Relaxed structures: ZnS0.3125Te0.6875/Hg0.125Cd0.875S0.9375Se0.0625 on GaAs(001)

Each layer is strained to the substrate's lattice, and an alloy is one quasirandom cell.

Bulk ZnS0.3125Te0.6875, strained in its (001) plane (5 S, 11 Te and 16 Zn atoms), relaxed in r2SCAN+rVV10:
32
Lattice="7.9917 0 0 0 7.9917 0 0 0 12.1803" pbc="T T T"
Zn 4.005 3.983 0.824
Zn 7.968 4.016 0.785
Zn 0.181 7.975 0.934
Zn 3.807 7.981 0.964
Te 1.97 4.017 2.395
Te 6.011 4.029 2.429
S 1.971 7.949 2.44
Te 6.012 7.969 2.409
Zn 1.865 1.858 3.804
Zn 1.981 6.105 3.944
Zn 6.185 2.011 3.999
Zn 5.996 5.992 4.118
S 0.086 2.014 5.338
Te 3.961 2.005 5.324
S 0.05 5.994 5.33
S 3.936 5.968 5.317
Zn 0.029 0.008 6.572
Zn 0.142 4.017 6.691
Zn 3.973 7.822 6.697
Zn 3.846 4.14 6.816
S 1.967 4.031 8.217
Te 6.025 7.971 8.219
Te 6.019 4.014 8.256
Te 1.969 7.985 8.27
Zn 1.985 2.188 9.677
Zn 1.986 5.832 9.705
Zn 5.971 1.966 9.858
Zn 6.019 6.024 9.885
Te 0.039 1.979 11.412
Te 3.923 1.968 11.42
Te 0.065 6.023 11.415
Te 3.95 6.006 11.419

Bulk Hg0.125Cd0.875S0.9375Se0.0625, strained in its (001) plane (14 Cd, 2 Hg, 15 S and 1 Se atoms), relaxed in r2SCAN+rVV10:
32
Lattice="7.9917 0 0 0 7.9917 0 0 0 12.4543" pbc="T T T"
Cd 0.005 0 0.771
Cd 0.005 3.997 0.772
Cd 3.99 4.054 0.832
Cd 3.99 7.933 0.831
S 6.009 4.021 2.336
S 6.009 7.97 2.337
S 1.982 4.002 2.352
S 1.981 7.984 2.352
Cd 2.002 1.996 3.886
Hg 5.987 2 3.89
Cd 1.998 5.994 3.903
Cd 5.993 5.996 3.909
S 0.013 2.011 5.448
S 0 5.977 5.434
S 3.995 5.994 5.45
S 3.979 1.998 5.463
Cd 3.996 4.001 7.005
Cd 7.99 4.004 7
Hg 0.003 7.981 6.995
Cd 3.998 7.987 7
S 1.991 4.013 8.545
S 5.999 4.013 8.546
S 2.01 7.975 8.562
S 5.986 7.975 8.561
Cd 1.94 2.004 10.065
Cd 6.053 2.003 10.066
Cd 1.997 5.988 10.126
Cd 5.995 5.989 10.127
S 0.001 1.999 11.679
Se 3.996 1.999 11.677
S 0.001 5.993 11.675
S 3.995 5.992 11.672

A superlattice of the two layers (21 Cd, 3 Hg, 32 S, 1 Se, 15 Te and 24 Zn atoms), relaxed in r2SCAN:
96
Lattice="7.9917 0 0 0 7.9917 0 0 0 36.9178" pbc="T T T"
Zn 0.005 4.031 0.692
Zn 3.979 3.975 0.758
Zn 0.134 7.96 0.894
Zn 3.857 7.97 0.949
Te 1.964 4.019 2.355
Te 6.018 4.03 2.35
S 1.968 7.951 2.383
Te 6.018 7.964 2.425
Zn 1.861 1.851 3.766
Zn 1.983 6.115 3.9
Zn 6.185 2.034 3.957
Zn 5.997 5.966 4.087
S 0.083 2.02 5.309
Te 3.959 2.02 5.292
S 0.054 5.995 5.304
S 3.935 5.974 5.293
Zn 0.027 0.015 6.554
Zn 0.142 4.023 6.67
Zn 3.978 7.837 6.671
Zn 3.837 4.147 6.796
S 1.962 4.041 8.211
Te 6.015 4.021 8.245
Te 6.024 7.973 8.217
Te 1.971 7.989 8.259
Zn 1.979 2.196 9.672
Zn 1.983 5.84 9.714
Zn 5.973 1.973 9.856
Zn 6.017 6.024 9.893
Te 0.04 1.994 11.424
Te 3.921 1.99 11.424
Te 0.064 6.014 11.435
Te 3.946 6.003 11.438
Zn 4.009 3.986 13.049
Zn 7.97 4.017 13.016
Zn 3.795 0.005 13.145
Zn 0.193 7.982 13.121
Te 1.975 4.02 14.643
S 1.973 7.967 14.649
Te 6.006 7.967 14.568
Te 6.009 4.031 14.671
Zn 1.864 1.851 16.063
Zn 6.178 1.966 16.195
Zn 1.981 6.132 16.184
Zn 5.967 6.04 16.331
S 0.017 6.041 17.535
S 3.944 6.049 17.542
S 0.057 1.958 17.555
Te 3.983 1.964 17.579
Cd 0.036 4.01 19.086
Cd 3.958 4.148 19.248
Cd 0.011 7.984 19.178
Cd 3.99 7.86 19.346
S 6.037 4.044 20.698
S 1.949 4.025 20.772
S 6.045 7.948 20.792
S 1.951 7.963 20.819
Cd 1.999 2.011 22.315
Hg 5.989 2.032 22.291
Cd 1.977 5.979 22.383
Cd 6.023 5.963 22.362
S 0.007 2.016 23.891
S 3.988 2.001 23.893
S 4.007 5.983 23.897
S 7.988 5.967 23.933
Hg 0.005 0.009 25.471
Cd 0.001 3.981 25.488
Cd 3.999 3.991 25.468
Cd 4.002 7.988 25.451
S 2.002 4.004 27.031
S 5.995 4.004 27.03
S 2.02 7.97 27.045
S 5.982 7.97 27.041
Cd 1.949 1.998 28.566
Cd 6.051 1.995 28.56
Cd 2.002 5.979 28.625
Cd 5.994 5.982 28.62
S 0 2.005 30.185
Se 4.004 2.005 30.188
S 4.002 5.968 30.187
S 7.991 5.973 30.183
Cd 0 7.986 31.723
Cd 4.022 4.039 31.834
Cd 7.97 3.989 31.771
Cd 3.997 7.929 31.781
S 1.985 3.991 33.332
S 1.985 7.983 33.3
S 6.009 7.964 33.306
S 6.012 4.002 33.398
Hg 5.99 1.936 34.945
Cd 1.998 1.98 34.861
Cd 2.015 5.999 34.858
Cd 5.979 6.032 34.935
S 0.034 6.048 36.427
S 3.944 1.936 36.5
S 0.047 1.955 36.49
S 3.964 6.023 36.487
